Relaxed crystal structures

Hf36F (P-3m1), no spin, relaxed in r2SCAN:
{"group": "P-3m1", "cell": {"a": 9.612, "c": 10.144}, "sites": [["F", "1a", 0, 0, 0], ["Hf", "6i", 0.1154, 0.8846, 0.132], ["Hf", "6i", 0.4436, 0.5564, 0.127], ["Hf", "6i", 0.7775, 0.2225, 0.1258], ["Hf", "6i", 0.1116, 0.8884, 0.6277], ["Hf", "6i", 0.4447, 0.5553, 0.6266], ["Hf", "6i", 0.7769, 0.2231, 0.6237]]}

Hf2TiN (Immm), relaxed in PBEsol:
{"group": "Immm", "cell": {"a": 3.239, "b": 4.074, "c": 9.628}, "sites": [["Hf", "4i", 0, 0, 0.344], ["Ti", "2a", 0, 0, 0], ["N", "2d", 0.5, 0, 0.5]]}
